Relaxed structures: YBr3

Sheets with different numbers of (0001) layers were taken from layered YBr3, stacked as in the bulk. Each sheet stands free in vacuum, and its atoms and in-plane lattice relaxed.

YBr3 (R-3), relaxed in r2SCAN+D3(BJ):
{"group": "R-3", "cell": {"a": 7.087, "c": 19.133}, "sites": [["Br", "18f", 0.0008, 0.6487, 0.4169], ["Y", "6c", 0, 0, 0.1664]]}

YBr3 (R-3), relaxed in r2SCAN+D3(BJ)-ATM:
{"group": "R-3", "cell": {"a": 7.099, "c": 19.22}, "sites": [["Br", "18f", 0.0007, 0.6477, 0.4172], ["Y", "6c", 0, 0, 0.1664]]}

A sheet of YBr3 (R-3), 1 layer, relaxed in r2SCAN+D3(BJ):
8
Lattice="7.1158 0 0 -3.5579 6.1624 0 0 0 16.2135" pbc="T T F"
Br 1.03 2.054 6.508
Br -2.294 4.244 6.508
Br 1.264 6.027 6.508
Y 0 0 8.107
Y 0 4.108 8.107
Br -1.03 2.054 9.705
Br 2.294 4.244 9.705
Br -1.264 6.027 9.705

A sheet of YBr3 (R-3), 1 layer, relaxed in rVV10:
8
Lattice="7.1169 0 0 -3.5584 6.1634 0 0 0 16.2135" pbc="T T F"
Br 1.061 2.054 6.491
Br -2.31 4.217 6.491
Br 1.249 6.055 6.491
Y 0 0 8.107
Y 0 4.109 8.107
Br -1.061 2.054 9.723
Br 2.31 4.217 9.723
Br -1.249 6.055 9.723

A sheet of YBr3 (R-3), 2 layers, relaxed in r2SCAN+D3(BJ):
16
Lattice="7.1017 0 0 -3.5509 6.1503 0 0 0 22.4986" pbc="T T F"
Br 1.032 2.052 6.455
Br -2.29 4.23 6.455
Br 1.258 6.018 6.455
Y 0 0 8.052
Y 0 4.1 8.057
Br -1.048 2.047 9.644
Br 2.302 4.219 9.644
Br -1.254 6.034 9.644
Br 4.598 0.003 12.854
Br 1.254 2.167 12.854
Br 4.8 3.981 12.854
Y 3.551 2.05 14.447
Y 0 4.1 14.442
Br -1.258 2.182 16.044
Br 2.29 3.97 16.044
Br -1.032 6.149 16.044

A sheet of YBr3 (R-3), 2 layers, relaxed in rVV10:
16
Lattice="7.1027 0 0 -3.5514 6.1511 0 0 0 22.4986" pbc="T T F"
Br 1.066 2.053 6.482
Br -2.306 4.202 6.482
Br 1.241 6.047 6.482
Y 0 0 8.095
Y 0 4.101 8.102
Br -1.083 2.047 9.706
Br 2.32 4.19 9.706
Br -1.238 6.066 9.706
Br 4.634 0.004 12.792
Br 1.238 2.136 12.792
Br 4.782 4.011 12.792
Y 3.551 2.05 14.404
Y 0 4.101 14.397
Br -1.241 2.154 16.017
Br 2.306 4 16.017
Br -1.066 6.149 16.017

A sheet of YBr3 (R-3), 3 layers, relaxed in r2SCAN+D3(BJ):
24
Lattice="7.0982 0 0 -3.5491 6.1472 0 0 0 28.7837" pbc="T T F"
Br 1.034 2.051 6.432
Br -2.29 4.226 6.432
Br 1.256 6.017 6.432
Y 0 0 8.028
Y 0 4.098 8.033
Br -1.05 2.046 9.619
Br 2.302 4.215 9.619
Br -1.252 6.033 9.619
Br 4.599 0.005 12.805
Br 1.254 2.161 12.805
Br 4.794 3.981 12.805
Y 3.549 2.049 14.397
Y 0 4.098 14.386
Br -1.245 2.166 15.979
Br 2.295 3.986 15.979
Br -1.05 6.142 15.979
Br 4.801 0.114 19.165
Br 1.247 1.932 19.165
Br 4.599 4.101 19.165
Y 0 0 20.756
Y 3.549 2.049 20.751
Br 2.293 0.13 22.352
Br 5.839 1.921 22.352
Br 2.515 4.096 22.352

A sheet of YBr3 (R-3), 3 layers, relaxed in rVV10:
24
Lattice="7.0955 0 0 -3.5478 6.1449 0 0 0 28.7837" pbc="T T F"
Br 1.066 2.051 6.449
Br -2.305 4.196 6.449
Br 1.239 6.043 6.449
Y 0 0 8.065
Y 0 4.097 8.071
Br -1.083 2.045 9.679
Br 2.318 4.185 9.679
Br -1.236 6.06 9.679
Br 4.63 0.006 12.781
Br 1.238 2.132 12.781
Br 4.775 4.007 12.781
Y 3.548 2.048 14.399
Y 0 4.097 14.385
Br -1.228 2.138 16.002
Br 2.31 4.013 16.002
Br -1.083 6.139 16.002
Br 4.783 0.085 19.105
Br 1.229 1.96 19.105
Br 4.631 4.1 19.105
Y 0 0 20.719
Y 3.548 2.048 20.712
Br 2.309 0.102 22.334
Br 5.853 1.949 22.334
Br 2.482 4.094 22.334

A sheet of YBr3 (R-3), 4 layers, relaxed in r2SCAN+D3(BJ):
32
Lattice="7.0974 0 0 -3.5487 6.1465 0 0 0 35.0688" pbc="T T F"
Br 1.034 2.051 6.422
Br -2.29 4.225 6.422
Br 1.256 6.017 6.422
Y 0 0 8.018
Y 0 4.098 8.023
Br -1.051 2.046 9.609
Br 2.302 4.214 9.609
Br -1.252 6.034 9.609
Br 4.601 0.005 12.784
Br 1.253 2.159 12.784
Br 4.792 3.982 12.784
Y 3.549 2.049 14.376
Y 0 4.098 14.364
Br -1.243 2.164 15.955
Br 2.296 3.988 15.955
Br -1.053 6.141 15.955
Br 4.801 0.11 19.114
Br 1.243 1.933 19.114
Br 4.601 4.103 19.114
Y 0 0 20.705
Y 3.549 2.049 20.693
Br 2.305 0.116 22.284
Br 5.844 1.938 22.284
Br 2.497 4.092 22.284
Br 1.051 2.052 25.46
Br -2.297 4.211 25.46
Br 1.246 6.03 25.46
Y 0 0 27.046
Y 0 4.098 27.051
Br -1.034 2.047 28.647
Br 2.293 4.227 28.647
Br -1.259 6.019 28.647

A sheet of YBr3 (R-3), 4 layers, relaxed in rVV10:
32
Lattice="7.0934 0 0 -3.5467 6.1431 0 0 0 35.0688" pbc="T T F"
Br 1.067 2.05 6.439
Br -2.305 4.194 6.439
Br 1.238 6.042 6.439
Y 0 0 8.054
Y 0 4.095 8.061
Br -1.084 2.044 9.668
Br 2.318 4.183 9.668
Br -1.235 6.059 9.668
Br 4.63 0.006 12.765
Br 1.237 2.13 12.765
Br 4.773 4.007 12.765
Y 3.547 2.048 14.382
Y 0 4.095 14.368
Br -1.226 2.136 15.985
Br 2.31 4.013 15.985
Br -1.084 6.137 15.985
Br 4.783 0.083 19.083
Br 1.226 1.959 19.083
Br 4.63 4.101 19.083
Y 0 0 20.7
Y 3.547 2.048 20.687
Br 2.32 0.088 22.303
Br 5.857 1.965 22.303
Br 2.463 4.089 22.303
Br 1.084 2.051 25.401
Br -2.312 4.179 25.401
Br 1.228 6.056 25.401
Y 0 0 27.008
Y 0 4.095 27.015
Br -1.067 2.045 28.63
Br 2.309 4.197 28.63
Br -1.242 6.044 28.63

A sheet of YBr3 (R-3), 4 layers, relaxed in r2SCAN+D3(BJ)-ATM:
32
Lattice="7.1116 0 0 -3.5558 6.1588 0 0 0 35.0688" pbc="T T F"
Br 1.031 2.055 6.389
Br -2.292 4.238 6.389
Br 1.261 6.025 6.389
Y 0 0 7.983
Y 0 4.106 7.988
Br -1.047 2.05 9.573
Br 2.304 4.227 9.573
Br -1.257 6.04 9.573
Br 4.603 0.005 12.773
Br 1.258 2.17 12.773
Br 4.806 3.984 12.773
Y 3.556 2.053 14.364
Y 0 4.106 14.353
Br -1.25 2.174 15.944
Br 2.298 3.989 15.944
Br -1.048 6.154 15.944
Br 4.814 0.117 19.124
Br 1.25 1.931 19.124
Br 4.604 4.111 19.124
Y 0 0 20.715
Y 3.556 2.053 20.705
Br 2.306 0.122 22.296
Br 5.853 1.936 22.296
Br 2.508 4.101 22.296
Br 1.047 2.056 25.495
Br -2.299 4.224 25.495
Br 1.252 6.038 25.495
Y 0 0 27.081
Y 0 4.106 27.085
Br -1.031 2.051 28.68
Br 2.295 4.24 28.68
Br -1.264 6.026 28.68
